Relaxed structures: Ca2Pt7CuP3

One point defect at a time was put into Ca2Pt7CuP3: Ca vacancy; Pt vacancy (site 3 of 4); Cu interstitial. The perfect cell has 26 atoms. Its lattice was held, and the atoms relaxed.

A neutral Ca vacancy in Ca2Pt7CuP3 (I-4m2), 26-atom cell, relaxed in r2SCAN:
25
Lattice="-4.036 4.036 0 4.036 4.036 0 2.018 2.018 -13.2238" pbc="T T T"
Pt 2.017 4.039 -11.296
Pt -0.005 6.058 -11.313
Pt 4.034 6.056 -11.323
Pt 2.012 8.078 -11.3
P 2.012 2.032 -10.011
P 2.017 6.07 -10.027
Ca -0.023 4.074 -8.882
Ca 4.052 4.072 -8.882
Pt 2.015 2.101 -7.704
Pt 2.014 6.079 -7.736
P -0.031 2.089 -6.557
P 0.025 6.126 -6.555
Pt 0.211 4.097 -5.487
Pt 3.814 4.098 -5.486
Ca -2.023 5.9 -4.345
P 0.028 3.991 -3.212
P -0.037 8.024 -3.212
Pt -2.022 3.981 -1.973
Pt -0.012 1.978 -1.944
Pt 2.013 4.002 -1.916
Pt 0.002 6.013 -1.939
Pt -0.021 4.017 -0.009
Cu -2.022 6.028 -0.049
Cu 2.014 6.035 -0.025
Pt 0.013 8.056 -0.011

A neutral Ca vacancy in Ca2Pt7CuP3 (I-4m2), 26-atom cell, relaxed in PBEsol:
25
Lattice="-4.0093 4.0093 0 4.0093 4.0093 0 2.0046 2.0046 -13.1669" pbc="T T T"
Pt 2.003 4.013 -11.274
Pt 4.006 6.013 -11.265
Pt -0.004 6.015 -11.24
Pt 1.999 8.021 -11.225
P 1.995 2.063 -9.953
P 2.006 5.988 -9.951
Ca -0.132 4.058 -8.848
Ca 0.124 8.064 -8.849
Pt 2 2.303 -7.628
Pt 2.002 5.835 -7.629
P -0.021 2.155 -6.49
P 0.013 6.163 -6.492
Pt 0.556 4.142 -5.494
Pt 3.446 4.142 -5.496
Ca -2.008 5.704 -4.345
P 0.068 3.947 -3.235
P 3.932 3.951 -3.236
Pt 0.003 1.945 -1.954
Pt -2.009 3.913 -2.008
Pt -0.01 5.955 -1.965
Pt 2 3.957 -1.894
Pt -0.035 3.997 -0.017
Cu -2.006 5.968 -0.049
Cu 1.998 5.984 -0.033
Pt 0.027 7.977 -0.017

A neutral Pt vacancy (site 3 of 4) in Ca2Pt7CuP3 (I-4m2), 26-atom cell, relaxed in r2SCAN:
25
Lattice="-4.036 4.036 0 4.036 4.036 0 2.018 2.018 -13.2238" pbc="T T T"
Cu -0.001 4.097 -13.181
Pt -1.942 6.053 -13.159
Pt 1.942 6.055 -13.159
Cu 0.001 8.011 -13.181
Pt 4.036 6.054 -11.373
Pt 2.018 4.036 -11.325
Pt 2.018 8.072 -11.323
P 1.964 2.019 -10.087
P 2.072 6.053 -10.087
Ca -0.003 4.055 -8.95
Ca 0.003 8.053 -8.95
Pt 2.008 6.05 -7.797
Pt -2.008 6.058 -7.797
P 0 6.054 -6.596
P 4.036 6.054 -6.647
Pt 0.028 4.025 -5.461
Pt 4.008 4.047 -5.461
Ca -2.019 6.037 -4.325
Ca 2.019 6.071 -4.325
P 0.018 4.035 -3.171
P 4.018 4.037 -3.171
Pt 0 2.018 -1.855
Pt -2.018 4.036 -1.924
Pt 2.018 4.036 -1.867
Pt 0 6.054 -1.861

A neutral Pt vacancy (site 3 of 4) in Ca2Pt7CuP3 (I-4m2), 26-atom cell, relaxed in PBEsol:
25
Lattice="-4.0093 4.0093 0 4.0093 4.0093 0 2.0046 2.0046 -13.1669" pbc="T T T"
Cu -0.001 4.062 -13.124
Pt -1.924 6.013 -13.103
Pt 1.924 6.015 -13.103
Cu 0.001 7.966 -13.124
Pt 2.005 4.009 -11.282
Pt 4.009 6.014 -11.326
Pt 2.005 8.019 -11.281
P 1.967 2.005 -10.043
P 2.042 6.013 -10.043
Ca 0 4.022 -8.916
Ca 0 8.006 -8.916
Pt -1.993 6.014 -7.753
Pt 1.993 6.013 -7.753
P 0 6.014 -6.568
P 4.009 6.014 -6.621
Pt 0.029 3.998 -5.449
Pt 3.98 4.021 -5.449
Ca -2.006 5.997 -4.299
Ca 2.006 6.031 -4.299
P 0.02 4.008 -3.163
P 3.989 4.01 -3.163
Pt -2.005 4.009 -1.911
Pt 0 2.005 -1.844
Pt 2.005 4.009 -1.846
Pt 0 6.014 -1.849

A neutral Cu interstitial in Ca2Pt7CuP3 (I-4m2), 26-atom cell, relaxed in r2SCAN:
{"group": "C222", "cell": {"a": 5.708, "b": 26.448, "c": 5.708}, "sites": [["Ca", "8l", 0.2427, 0.4114, 0.2426], ["Cu", "2b", 0, 0.5, 0], ["Cu", "4k", 0.25, 0.25, 0.248], ["P", "2a", 0, 0, 0], ["P", "2c", 0, 0.5, 0.5], ["P", "8l", 0.2445, 0.1302, 0.7433], ["Pt", "4g", 0, 0.1781, 0], ["Pt", "4g", 0, 0.3233, 0], ["Pt", "4h", 0, 0.1797, 0.5], ["Pt", "4h", 0, 0.321, 0.5], ["Pt", "4k", 0.25, 0.25, 0.7555], ["Pt", "8l", 0.23, 0.0442, 0.7296]]}

A neutral Cu interstitial in Ca2Pt7CuP3 (I-4m2), 26-atom cell, relaxed in PBEsol:
{"group": "C222", "cell": {"a": 5.67, "b": 26.334, "c": 5.67}, "sites": [["Ca", "8l", 0.2397, 0.0887, 0.2605], ["Cu", "2d", 0, 0, 0.5], ["Cu", "4k", 0.25, 0.25, 0.2521], ["P", "2a", 0, 0, 0], ["P", "2c", 0, 0.5, 0.5], ["P", "8l", 0.2437, 0.3703, 0.7579], ["Pt", "4g", 0, 0.179, 0], ["Pt", "4g", 0, 0.3199, 0], ["Pt", "4h", 0, 0.1767, 0.5], ["Pt", "4h", 0, 0.3221, 0.5], ["Pt", "4k", 0.25, 0.25, 0.7432], ["Pt", "8l", 0.224, 0.4566, 0.7764]]}
